Relaxed structures: Fm-3m TaC(100) on Fm-3m TiN(100)

8 cells of TaC(100) on 9 of TiN(100), with [010] along [011]; the film is strained by +0.8% and +0.8% in the plane and +0.0% along its normal. The learned potential PET-MAD placed the film on the substrate, for up to three pairs of terminations. DFT then relaxed up to 6 Å on each side of the interface, with the rest of the substrate held and the rest of the film rigid, and the same atoms of each slab alone.

The interface (48 C, 54 N, 48 Ta and 54 Ti atoms), relaxed in r2SCAN+rVV10:
204
Lattice="8.9787 0 0 0 8.9787 0 0 0 38.4" pbc="T T F"
N 0.001 0 6.957
N 2.994 0 6.957
N 5.987 0 6.957
N 0.001 2.993 6.957
N 2.994 2.993 6.957
N 5.987 2.993 6.957
N 0.001 5.985 6.957
N 2.994 5.985 6.957
N 5.987 5.985 6.957
Ti 1.496 1.494 7.14
Ti 4.489 1.494 7.14
Ti 7.482 1.494 7.14
Ti 1.496 4.487 7.14
Ti 4.489 4.487 7.14
Ti 7.482 4.487 7.14
Ti 1.496 7.48 7.14
Ti 4.489 7.48 7.14
Ti 7.482 7.48 7.14
N 1.496 1.495 9.12
N 4.489 1.495 9.12
N 7.482 1.495 9.12
Ti 2.991 2.991 9.141
Ti 5.984 2.991 9.141
Ti 8.976 2.991 9.141
N 1.496 4.488 9.12
N 4.489 4.488 9.12
N 7.482 4.488 9.12
Ti 2.991 5.984 9.141
Ti 5.984 5.984 9.141
Ti 8.976 5.984 9.141
N 1.496 7.481 9.12
N 4.489 7.481 9.12
N 7.482 7.481 9.12
Ti 2.991 8.977 9.141
Ti 5.984 8.977 9.141
Ti 8.976 8.977 9.141
Ti 1.494 1.496 11.221
Ti 4.487 1.496 11.221
Ti 7.48 1.496 11.221
Ti 1.494 4.489 11.221
Ti 4.487 4.489 11.221
Ti 7.48 4.489 11.221
Ti 1.494 7.482 11.221
Ti 4.487 7.482 11.221
Ti 7.48 7.482 11.221
N -0.001 2.992 11.25
N 2.992 2.992 11.25
N 5.985 2.992 11.25
N -0.001 5.984 11.25
N 2.992 5.984 11.25
N 5.985 5.984 11.25
N -0.001 8.977 11.25
N 2.992 8.977 11.25
N 5.985 8.977 11.25
Ti 5.984 0.006 13.337
N 1.494 1.496 13.327
N 4.484 1.496 13.322
N 7.484 1.496 13.322
Ti 5.984 2.986 13.334
N 1.494 4.485 13.322
N 4.491 4.492 13.321
N 7.477 4.492 13.321
Ti 0.005 5.986 13.335
Ti 2.984 5.986 13.336
N 1.495 7.485 13.322
N 4.491 7.478 13.321
N 7.477 7.478 13.321
Ti 2.992 2.993 13.356
Ti 8.976 2.993 13.356
Ti 5.984 5.985 13.363
Ti 2.991 8.977 13.355
Ti 8.977 8.977 13.355
Ti 1.495 1.495 15.403
Ti 4.536 1.498 15.438
Ti 7.431 1.498 15.438
Ti 1.494 4.538 15.438
Ti 4.466 4.465 15.431
Ti 7.502 4.466 15.431
N 5.984 5.986 15.444
Ti 1.494 7.434 15.437
Ti 4.464 7.504 15.43
Ti 7.504 7.503 15.43
N 0.004 0.007 15.471
N 2.984 0.006 15.471
N 0.005 2.986 15.47
N 2.984 2.986 15.47
N 5.984 3.008 15.488
N 3.006 5.985 15.487
N 8.961 5.985 15.487
N 5.984 8.963 15.486
Ti 5.984 5.987 17.421
Ti 0 0.002 17.473
Ti 2.989 0.002 17.473
N 4.489 1.496 17.491
N 7.479 1.496 17.491
Ti 0.001 2.99 17.473
Ti 2.988 2.99 17.473
N 1.494 4.49 17.493
N 7.495 4.474 17.549
N 1.494 7.48 17.489
Ti 5.984 3.031 17.595
N 4.472 4.474 17.551
Ti 3.028 5.985 17.583
Ti 8.938 5.985 17.588
N 4.471 7.499 17.557
N 7.497 7.498 17.556
Ti 5.984 8.941 17.578
N 1.495 1.493 17.805
Ta 1.499 1.475 20.084
C 5.989 3.686 20.135
C 3.715 5.962 20.14
C 8.263 5.962 20.138
C 5.989 8.235 20.143
C 3.751 1.47 20.222
C 8.227 1.47 20.222
C 1.5 3.724 20.221
C 1.5 8.2 20.222
Ta 3.758 3.73 20.346
Ta 8.22 3.73 20.347
Ta 3.759 8.191 20.342
Ta 8.219 8.191 20.343
Ta 5.988 1.471 20.393
Ta 1.5 5.961 20.393
Ta 5.989 5.959 20.371
C 1.499 1.472 22.39
Ta 3.632 1.472 22.445
C 5.989 1.472 22.448
Ta 8.345 1.472 22.445
Ta 1.5 3.604 22.446
C 3.736 3.708 22.431
C 8.242 3.708 22.432
C 1.5 5.962 22.448
C 5.988 5.961 22.433
C 3.736 8.214 22.431
C 8.242 8.214 22.431
Ta 1.5 8.318 22.443
Ta 5.989 3.793 22.484
Ta 3.82 5.96 22.484
Ta 8.156 5.96 22.484
Ta 5.989 8.129 22.483
Ta 5.991 1.474 24.619
Ta 3.746 3.718 24.628
Ta 8.23 3.719 24.627
Ta 1.501 5.964 24.619
Ta 5.99 5.96 24.629
Ta 3.745 8.204 24.628
Ta 8.231 8.203 24.628
Ta 1.5 1.47 24.665
C 3.756 1.472 24.677
C 8.219 1.472 24.677
C 1.501 3.73 24.677
C 5.989 3.704 24.678
C 3.73 5.962 24.678
C 8.245 5.962 24.678
C 1.501 8.192 24.677
C 5.99 8.218 24.678
C 1.5 1.472 26.897
Ta 3.744 1.472 26.897
C 5.989 1.472 26.897
Ta 8.234 1.472 26.897
Ta 1.5 3.717 26.897
C 3.744 3.717 26.897
Ta 5.989 3.717 26.897
C 8.234 3.717 26.897
C 1.5 5.962 26.897
Ta 3.744 5.962 26.897
C 5.989 5.962 26.897
Ta 8.234 5.962 26.897
Ta 1.5 8.206 26.897
C 3.744 8.206 26.897
Ta 5.989 8.206 26.897
C 8.234 8.206 26.897
Ta 1.499 1.472 29.066
C 3.742 1.471 29.141
Ta 5.988 1.472 29.066
C 8.231 1.471 29.141
C 1.497 3.716 29.141
Ta 3.744 3.716 29.066
C 5.987 3.716 29.141
Ta 8.233 3.716 29.066
Ta 1.499 5.961 29.066
C 3.742 5.96 29.141
Ta 5.988 5.961 29.066
C 8.231 5.96 29.141
C 1.497 8.205 29.141
Ta 3.744 8.206 29.066
C 5.987 8.205 29.141
Ta 8.233 8.206 29.066
Ta 3.746 1.474 31.195
Ta 8.236 1.474 31.195
Ta 1.502 3.719 31.195
Ta 5.991 3.719 31.195
Ta 3.746 5.964 31.195
Ta 8.236 5.964 31.195
Ta 1.502 8.208 31.195
Ta 5.991 8.208 31.195
C 1.501 1.472 31.411
C 5.991 1.472 31.411
C 3.746 3.717 31.411
C 8.235 3.717 31.411
C 1.501 5.962 31.411
C 5.991 5.962 31.411
C 3.746 8.206 31.411
C 8.235 8.206 31.411

The strained slab of Fm-3m TaC(100) alone (48 C and 48 Ta atoms), relaxed in r2SCAN+rVV10:
96
Lattice="8.9787 0 0 0 8.9787 0 0 0 25.6" pbc="T T F"
C 3.751 1.476 7.194
C 8.227 1.476 7.194
C 1.5 3.728 7.194
C 5.989 3.714 7.194
C 3.738 5.965 7.194
C 8.241 5.965 7.194
C 1.5 8.203 7.194
C 5.989 8.217 7.194
Ta 1.5 1.476 7.348
Ta 5.989 5.965 7.348
Ta 5.989 1.476 7.389
Ta 3.744 3.721 7.37
Ta 8.234 3.721 7.371
Ta 1.5 5.966 7.389
Ta 3.745 8.21 7.371
Ta 8.233 8.21 7.37
C 1.5 1.477 9.43
C 5.989 1.476 9.437
C 3.744 3.721 9.435
C 8.234 3.721 9.434
C 1.5 5.965 9.437
C 5.989 5.966 9.43
C 3.745 8.21 9.434
C 8.233 8.21 9.434
Ta 3.662 1.477 9.485
Ta 8.318 1.475 9.485
Ta 1.5 3.638 9.486
Ta 5.988 3.804 9.485
Ta 3.828 5.965 9.485
Ta 8.151 5.966 9.485
Ta 5.989 8.127 9.486
Ta 1.499 8.293 9.485
Ta 1.501 1.474 11.639
Ta 5.988 1.478 11.632
Ta 3.748 3.722 11.634
Ta 8.23 3.724 11.634
Ta 1.499 5.968 11.632
Ta 5.991 5.963 11.639
Ta 3.741 8.213 11.634
Ta 8.237 8.211 11.634
C 3.757 1.478 11.689
C 8.221 1.478 11.689
C 1.5 3.733 11.689
C 5.989 3.708 11.689
C 3.732 5.967 11.689
C 8.247 5.967 11.689
C 1.5 8.197 11.689
C 5.989 8.223 11.689
C 1.5 1.477 13.908
Ta 3.744 1.477 13.908
C 5.989 1.477 13.908
Ta 8.234 1.477 13.908
Ta 1.5 3.721 13.908
C 3.744 3.721 13.908
Ta 5.989 3.721 13.908
C 8.234 3.721 13.908
C 1.5 5.966 13.908
Ta 3.744 5.966 13.908
C 5.989 5.966 13.908
Ta 8.234 5.966 13.908
Ta 1.5 8.211 13.908
C 3.744 8.211 13.908
Ta 5.989 8.211 13.908
C 8.234 8.211 13.908
Ta 1.499 1.476 16.077
Ta 5.988 1.476 16.077
Ta 3.744 3.721 16.077
Ta 8.233 3.721 16.077
Ta 1.499 5.965 16.077
Ta 5.988 5.965 16.077
Ta 3.744 8.21 16.077
Ta 8.233 8.21 16.077
C 3.742 1.475 16.151
C 8.232 1.475 16.151
C 1.497 3.72 16.151
C 5.987 3.72 16.151
C 3.742 5.965 16.151
C 8.232 5.965 16.151
C 1.497 8.21 16.151
C 5.987 8.21 16.151
Ta 3.746 1.479 18.206
Ta 8.236 1.479 18.206
Ta 1.502 3.724 18.206
Ta 5.991 3.724 18.206
Ta 3.746 5.968 18.206
Ta 8.236 5.968 18.206
Ta 1.502 8.213 18.206
Ta 5.991 8.213 18.206
C 1.502 1.477 18.422
C 5.991 1.477 18.422
C 3.746 3.722 18.422
C 8.236 3.722 18.422
C 1.502 5.966 18.422
C 5.991 5.966 18.422
C 3.746 8.211 18.422
C 8.236 8.211 18.422
